Relaxed point defects in MgTe2 (Pa-3)

Each is one defect in a periodic cell, named by the atoms that it adds and removes. Nearby atoms may have rearranged, and its site needn't be the most stable one. Unless it was free, the lattice is the bulk crystal's, which may come from another functional.

Mg in place of one Te atom (Mg17Te31, charge -5, atomic moments summing to 0.6 μB), relaxed in r2SCAN:
48
Lattice="7.0847 -7.0847 -7.0847 7.0847 7.0847 -7.0847 7.0847 -7.0847 7.0847" pbc="T T T"
Te 14.918 -0.771 -11.569
Mg 14.204 -3.6 -10.416
Te 11.401 -2.628 -10.016
Te 13.244 0.774 -9.97
Te 15.069 -2.636 -7.902
Te 16.783 -6.231 -7.812
Te 9.806 0.738 -7.804
Te 8.003 4.28 -7.75
Mg 10.6 -3.548 -7.476
Mg 13.752 -6.901 -7.037
Mg 10.659 3.409 -6.944
Mg 7.091 -0.29 -6.827
Te 11.649 -0.877 -6.492
Te 18.463 -7.75 -6.203
Te 6.351 2.643 -6.228
Te 12.459 -4.512 -5.658
Te 8.53 -1.704 -4.506
Te 14.932 -7.818 -4.383
Te 16.801 -4.295 -4.327
Te 9.818 2.616 -4.275
Mg 10.268 -3.931 -3.928
Mg 17.58 -7.004 -3.56
Mg 10.801 -7.47 -3.505
Mg 6.722 -3.503 -3.497
Mg 14.088 -3.502 -3.473
Mg 10.684 -0.084 -3.501
Mg 3.714 0.077 -3.524
Te 11.555 -10.063 -2.686
Te 4.17 -2.755 -2.598
Te 6.293 0.882 -2.635
Te 13.413 -6.428 -2.512
Te 11.802 -2.372 -2.372
Te 9.713 -5.676 -1.722
Te 14.903 -9.883 -0.951
Te 2.553 0.887 -0.96
Te 7.719 -2.533 -0.812
Mg 7.349 -7.083 -0.306
Mg 10.674 -3.468 -0.102
Mg 10.58 -10.424 0.062
Te 13.358 -11.501 0.733
Te 6.427 -4.459 0.715
Te 11.519 -7.882 0.945
Te 4.278 -1.072 0.924
Te 7.935 -7.836 2.642
Te 9.862 -4.317 2.583
Mg 7.158 -3.547 3.4
Te 6.335 -6.181 4.196
Mg 7.084 -7.061 6.976

Te in place of one Mg atom (Mg15Te33, charge -2), loosely relaxed in r2SCAN:
48
Lattice="7.0847 -7.0847 -7.0847 7.0847 7.0847 -7.0847 7.0847 -7.0847 7.0847" pbc="T T T"
Te 14.94 -0.834 -11.43
Mg 14.173 -3.508 -10.645
Mg 10.572 0.141 -10.355
Te 11.413 -2.721 -9.806
Te 8.198 3.844 -8
Te 14.973 -2.801 -7.94
Te 7.893 -2.697 -7.857
Te 16.792 -6.297 -7.823
Te 9.805 0.964 -7.716
Mg 14.121 -7.071 -7.096
Mg 14.149 -0.086 -7.131
Mg 10.589 -3.638 -7.009
Te 11.434 -7.854 -6.277
Te 13.375 -4.348 -6.277
Te 11.46 -0.931 -6.303
Te 6.318 2.756 -6.277
Te 17.953 -7.981 -5.941
Te 16.938 -4.32 -4.352
Te 15.032 -7.737 -4.312
Te 9.869 -4.288 -4.289
Te 7.911 -0.792 -4.326
Te 9.886 2.726 -4.301
Mg 10.511 -7.013 -3.561
Mg 7.16 -3.573 -3.617
Mg 14.143 -3.606 -3.557
Mg 10.641 -0.04 -3.613
Mg 14.296 -10.418 -3.548
Mg 3.594 -0.024 -3.524
Te 6.272 0.823 -2.774
Te 11.474 -9.808 -2.741
Te 6.304 -6.293 -2.741
Te 13.209 -6.295 -2.693
Te 4.372 -2.753 -2.719
Te 11.626 -2.489 -2.502
Te 7.858 -2.742 -0.861
Te 9.83 -6.271 -0.771
Te 13.19 -0.469 -0.832
Te 2.779 0.775 -0.849
Mg 10.66 -10.639 -0.015
Mg 14.144 -7.052 -0.006
Mg 10.605 -3.563 -0.005
Mg 3.747 -3.527 0.127
Te 13.34 -11.326 0.813
Te 11.451 -7.916 0.771
Te 6.389 -4.36 0.837
Te 8.053 -7.972 2.569
Te 9.872 -4.364 2.756
Te 6.391 -6.189 3.927

Te in place of one Mg atom (Mg15Te33, charge -4), relaxed in r2SCAN:
48
Lattice="7.0847 -7.0847 -7.0847 7.0847 7.0847 -7.0847 7.0847 -7.0847 7.0847" pbc="T T T"
Te 15.074 -1.165 -10.831
Te 11.344 -2.732 -9.862
Te 13.321 0.79 -9.877
Te 14.809 -2.688 -8.107
Te 9.862 0.814 -7.905
Te 7.896 4.311 -7.833
Mg 17.425 -3.522 -7.265
Mg 10.571 3.54 -7.065
Mg 14.054 -7.015 -6.999
Mg 10.733 -3.537 -7.03
Mg 7.181 -0.074 -7.021
Te 11.524 -0.798 -6.379
Te 11.368 -7.895 -6.256
Te 18.415 -7.89 -6.267
Te 7.824 -6.281 -6.298
Te 13.368 -4.373 -6.071
Te 9.58 -4.616 -4.605
Te 16.86 -4.349 -4.384
Te 8.124 -0.795 -4.414
Te 14.938 -0.844 -4.39
Te 14.955 -7.894 -4.323
Te 9.796 2.672 -4.332
Mg 17.674 -7.081 -3.602
Mg 7.179 -3.421 -3.565
Mg 10.744 -0.124 -3.563
Mg 6.876 3.226 -3.521
Mg 14.073 -3.547 -3.41
Mg 10.598 -7.012 -3.34
Te 11.443 -9.866 -2.79
Te 11.393 -2.791 -2.788
Te 13.352 -6.339 -2.659
Te 4.352 -2.84 -2.739
Te 6.018 0.652 -2.639
Te 3.285 0.914 -1.147
Te 15.043 -9.826 -0.881
Te 9.711 -6.045 -0.8
Te 7.768 -2.617 -0.823
Te 9.768 0.767 -0.828
Mg 10.565 -3.448 -0.152
Mg 7.142 -6.979 -0.1
Te 11.66 -8.255 0.721
Te 13.334 -4.406 0.762
Te 6.255 -4.29 0.797
Te 13.155 -10.972 0.854
Te 9.845 -4.412 2.655
Mg 10.671 -7.319 3.21
Mg 7.118 -3.602 3.5
Te 6.318 -6.26 4.278

Te in place of one Mg atom (Mg15Te33, charge +1, atomic moments summing to 0.6 μB), relaxed in r2SCAN:
48
Lattice="7.0847 -7.0847 -7.0847 7.0847 7.0847 -7.0847 7.0847 -7.0847 7.0847" pbc="T T T"
Te 14.974 -0.835 -11.354
Mg 10.573 0.037 -10.544
Te 11.422 -2.721 -9.866
Te 13.344 0.809 -9.847
Te 14.951 -2.755 -7.908
Te 7.921 -2.733 -7.909
Te 9.802 0.811 -7.843
Mg 17.648 -3.564 -7.116
Mg 10.678 -3.477 -7.073
Mg 14.161 -0.009 -7.092
Te 13.378 -4.344 -6.297
Te 11.429 -0.774 -6.271
Te 18.173 -8.004 -6.157
Te 9.834 -4.346 -4.356
Te 7.874 -0.824 -4.38
Te 15.003 -7.838 -4.337
Te 16.901 -4.341 -4.341
Te 14.974 -0.826 -4.336
Te 9.822 2.731 -4.338
Mg 14.193 -10.543 -3.58
Mg 10.684 -7.047 -3.557
Mg 14.122 -3.563 -3.591
Mg 7.115 -3.54 -3.511
Mg 10.553 -0.052 -3.544
Mg 7.045 3.441 -3.523
Te 11.42 -9.826 -2.759
Te 4.342 -2.754 -2.758
Te 6.235 0.735 -2.766
Te 13.348 0.82 -2.828
Te 13.365 -6.281 -2.721
Te 11.406 -2.749 -2.74
Te 3.064 0.902 -0.945
Te 9.808 -6.329 -0.829
Te 7.861 -2.756 -0.808
Te 14.96 -2.833 -0.795
Te 9.804 0.781 -0.813
Mg 14.16 -7.092 -0.008
Mg 10.559 -3.625 -0.028
Mg 3.588 -3.537 0.014
Mg 7.077 -0.009 -0.009
Te 14.162 -0.006 -0.006
Te 11.435 -7.913 0.743
Te 13.359 -11.35 0.778
Te 13.317 -4.366 0.807
Te 6.288 -4.345 0.803
Te 4.349 -0.797 0.798
Te 9.817 -4.378 2.766
Mg 10.663 -7.137 3.442

Te in place of one Mg atom (Mg15Te33, charge -1, atomic moments summing to 0.6 μB), loosely relaxed in r2SCAN:
48
Lattice="7.0847 -7.0847 -7.0847 7.0847 7.0847 -7.0847 7.0847 -7.0847 7.0847" pbc="T T T"
Te 14.948 -0.829 -11.425
Mg 14.181 -3.502 -10.633
Mg 10.586 0.136 -10.38
Te 11.421 -2.718 -9.821
Te 8.134 3.964 -7.952
Te 14.985 -2.781 -7.917
Te 7.892 -2.704 -7.864
Te 16.856 -6.285 -7.85
Te 9.811 0.909 -7.74
Mg 14.169 -0.058 -7.135
Mg 10.589 -3.627 -7.038
Te 11.442 -7.852 -6.286
Te 13.373 -4.337 -6.283
Te 11.451 -0.886 -6.314
Te 6.304 2.73 -6.278
Te 18.029 -7.974 -5.969
Te 15.021 -7.748 -4.322
Te 9.868 -4.291 -4.295
Te 16.929 -4.313 -4.34
Te 7.893 -0.799 -4.33
Te 9.873 2.73 -4.301
Mg 14.291 -10.417 -3.559
Mg 10.536 -7.036 -3.573
Mg 7.136 -3.574 -3.615
Mg 14.141 -3.607 -3.555
Mg 10.624 -0.041 -3.61
Mg 3.586 -0.007 -3.502
Te 6.285 0.827 -2.767
Te 11.474 -9.815 -2.741
Te 6.309 -6.286 -2.741
Te 13.258 -6.292 -2.707
Te 4.365 -2.748 -2.716
Te 11.569 -2.561 -2.564
Te 7.862 -2.735 -0.851
Te 9.84 -6.278 -0.788
Te 2.76 0.781 -0.832
Te 13.282 -0.576 -0.744
Mg 10.675 -10.627 -0.002
Mg 14.136 -7.082 0.003
Mg 10.588 -3.578 -0.009
Mg 7.054 0.016 -0.026
Mg 3.727 -3.529 0.114
Te 13.354 -11.375 0.786
Te 11.428 -7.903 0.795
Te 6.376 -4.352 0.838
Te 7.987 -7.947 2.63
Te 9.863 -4.357 2.754
Te 6.358 -6.155 3.948

Te in place of one Mg atom (Mg15Te33, charge -3, atomic moments summing to 0.6 μB), loosely relaxed in r2SCAN:
48
Lattice="7.0847 -7.0847 -7.0847 7.0847 7.0847 -7.0847 7.0847 -7.0847 7.0847" pbc="T T T"
Te 15.074 -1.174 -10.821
Te 11.363 -2.735 -9.863
Te 13.343 0.765 -9.819
Te 14.805 -2.748 -8.037
Te 9.863 0.821 -7.909
Te 7.894 4.337 -7.839
Mg 17.468 -3.533 -7.245
Mg 10.571 3.538 -7.083
Mg 14.083 -7.043 -7.023
Mg 10.712 -3.529 -7.035
Mg 7.166 -0.031 -7.037
Te 18.413 -7.898 -6.261
Te 7.729 -6.253 -6.265
Te 11.481 -0.802 -6.348
Te 13.366 -4.375 -6.094
Te 9.585 -4.595 -4.571
Te 16.879 -4.355 -4.392
Te 8.068 -0.788 -4.404
Te 14.93 -0.831 -4.379
Te 14.966 -7.886 -4.345
Te 9.796 2.682 -4.336
Mg 17.688 -7.083 -3.598
Mg 7.147 -3.44 -3.571
Mg 10.719 -0.114 -3.546
Mg 6.898 3.233 -3.507
Mg 10.623 -7.045 -3.43
Mg 14.087 -3.537 -3.421
Te 11.446 -9.864 -2.796
Te 4.355 -2.826 -2.767
Te 11.38 -2.805 -2.783
Te 13.356 -6.327 -2.696
Te 6.054 0.633 -2.677
Te 3.297 0.926 -1.148
Te 15.056 -9.752 -0.914
Te 9.762 -6.133 -0.797
Te 7.816 -2.685 -0.825
Te 9.77 0.765 -0.821
Mg 7.11 -7.035 -0.052
Mg 10.61 -3.465 -0.105
Te 11.551 -8.108 0.702
Te 13.216 -11.023 0.774
Te 13.354 -4.385 0.767
Te 6.261 -4.312 0.796
Te 4.286 -0.813 0.803
Te 9.836 -4.398 2.686
Mg 10.639 -7.29 3.262
Mg 7.11 -3.587 3.492
Te 6.297 -6.248 4.276

Te in place of one Mg atom (Mg15Te33, charge -5, atomic moments summing to 0.6 μB), relaxed in r2SCAN:
48
Lattice="7.0847 -7.0847 -7.0847 7.0847 7.0847 -7.0847 7.0847 -7.0847 7.0847" pbc="T T T"
Te 15.094 -1.12 -10.898
Te 11.456 -2.733 -9.941
Te 13.297 0.781 -9.82
Te 14.873 -2.633 -8.185
Te 8.125 -2.69 -8.087
Te 9.882 0.837 -7.885
Te 7.886 4.288 -7.817
Mg 17.424 -3.565 -7.211
Mg 10.723 -3.509 -7.087
Mg 7.208 -0.185 -7.055
Mg 14.045 -6.978 -7.013
Mg 10.58 3.541 -7.042
Te 11.534 -0.798 -6.368
Te 11.362 -7.889 -6.253
Te 7.778 -6.267 -6.265
Te 18.381 -7.897 -6.245
Te 13.338 -4.36 -6.081
Te 9.551 -4.587 -4.618
Te 14.965 -7.852 -4.376
Te 8.107 -0.811 -4.394
Te 14.93 -0.844 -4.376
Te 16.755 -4.345 -4.316
Te 9.819 2.674 -4.327
Mg 17.665 -7.069 -3.573
Mg 7.096 -3.477 -3.563
Mg 10.749 -0.118 -3.57
Mg 6.932 3.221 -3.567
Mg 10.599 -6.986 -3.362
Mg 14.034 -3.573 -3.401
Te 11.46 -9.867 -2.766
Te 11.38 -2.779 -2.775
Te 13.347 -6.371 -2.654
Te 4.282 -2.838 -2.697
Te 6.05 0.637 -2.67
Te 3.293 0.916 -1.15
Te 9.712 -6.043 -0.817
Te 7.755 -2.618 -0.843
Te 9.765 0.76 -0.839
Mg 7.16 -6.989 -0.083
Mg 10.551 -3.459 -0.147
Te 13.34 -4.46 0.749
Te 11.662 -8.295 0.761
Te 6.284 -4.275 0.829
Te 13.006 -11.03 0.974
Te 9.879 -4.415 2.648
Mg 10.664 -7.32 3.223
Mg 7.185 -3.543 3.53
Te 6.316 -6.217 4.257

Te in place of one Mg atom (Mg35Te73, charge +2), relaxed in r2SCAN:
108
Lattice="0 -7.0847 -14.1694 -14.1694 0 7.0847 -7.0847 14.1694 0" pbc="T T T"
Te -4.325 -4.345 -11.45
Te -6.282 -0.804 -11.435
Te -4.353 2.758 -11.431
Te -6.281 6.267 -11.333
Mg -7.083 -3.539 -10.638
Mg -3.549 0 -10.622
Mg -7.108 3.464 -10.583
Mg -10.671 7.099 -10.556
Te -7.87 -6.287 -9.825
Te -9.842 -2.763 -9.812
Te -2.733 -2.755 -9.837
Te -7.896 0.763 -9.823
Te -9.834 4.349 -9.838
Te -7.901 7.913 -9.837
Te -11.317 -6.276 -7.913
Te -13.344 -2.752 -7.905
Te -6.291 -2.752 -7.897
Te -11.432 0.799 -7.897
Te -4.344 0.794 -7.887
Te -13.376 4.345 -7.897
Te -6.285 4.339 -7.886
Te -11.434 7.888 -7.864
Mg -3.557 -3.534 -7.09
Mg -14.164 0.022 -7.09
Mg -7.082 -0.001 -7.089
Mg -17.642 3.493 -7.068
Mg -10.638 3.543 -7.087
Mg -3.548 3.534 -7.084
Mg -14.154 7.078 -7.076
Mg -7.082 7.072 -7.067
Mg -10.592 -3.469 -7.037
Te -7.882 -4.347 -6.291
Te -14.999 -4.235 -6.277
Te -16.906 -0.783 -6.283
Te -9.82 -0.761 -6.278
Te -2.74 -0.8 -6.29
Te -14.947 2.748 -6.275
Te -7.894 2.744 -6.3
Te -16.917 6.264 -6.26
Te -9.818 6.281 -6.294
Te -7.906 9.813 -6.313
Te -13.374 -0.793 -4.356
Te -6.323 -0.82 -4.351
Te -11.428 2.747 -4.353
Te -11.428 9.814 -4.356
Te -11.419 -4.337 -4.345
Te -4.344 2.724 -4.338
Te -13.37 6.277 -4.344
Te -6.285 6.279 -4.332
Mg -3.633 -0.06 -3.576
Mg -7.106 3.534 -3.559
Mg -10.624 7.061 -3.554
Mg -7.143 10.583 -3.622
Mg -14.12 -3.505 -3.483
Mg -10.638 0.012 -3.538
Mg -14.159 3.539 -3.53
Mg -17.643 7.129 -3.51
Mg -14.175 10.62 -3.542
Te -14.98 0.798 -2.758
Te -9.835 -2.739 -2.735
Te -7.894 0.794 -2.743
Te -9.837 4.327 -2.739
Te -16.921 4.351 -2.747
Te -14.94 7.892 -2.738
Te -7.889 7.871 -2.736
Te -9.844 11.408 -2.745
Te -13.359 -2.74 -0.776
Te -11.445 0.793 -0.799
Te -4.342 0.811 -0.83
Te -13.37 4.328 -0.786
Te -6.319 4.328 -0.819
Te -11.441 7.835 -0.812
Te -18.525 7.873 -0.797
Te -4.358 7.863 -0.81
Te -6.268 11.314 -0.818
Te -13.376 11.421 -0.8
Mg -10.667 10.531 -0.055
Mg -14.181 -0.001 -0.025
Mg -7.104 -0.006 -0.014
Te -0.004 -0.005 -0.005
Mg -10.623 3.527 -0.005
Mg -3.623 3.59 -0.023
Mg -14.184 7.073 -0.001
Mg -7.098 7.056 -0.005
Mg -17.706 10.611 -0.003
Te -9.826 -0.815 0.769
Te -14.979 2.728 0.798
Te -7.885 2.728 0.806
Te -16.921 6.278 0.799
Te -9.826 6.272 0.802
Te -14.97 9.826 0.806
Te -7.918 9.829 0.814
Te -9.939 13.349 0.817
Te -13.359 -0.841 2.745
Te -11.426 2.722 2.747
Te -13.365 6.308 2.731
Te -18.526 9.835 2.744
Te -11.416 9.833 2.721
Te -13.382 13.357 2.73
Mg -10.582 -0.024 3.462
Mg -14.153 3.607 3.497
Mg -17.716 7.077 3.531
Mg -10.63 7.077 3.537
Mg -14.175 10.612 3.544
Te -14.982 0.801 4.245
Te -16.91 4.317 4.344
Te -14.98 7.878 4.341
Te -16.934 11.422 4.357
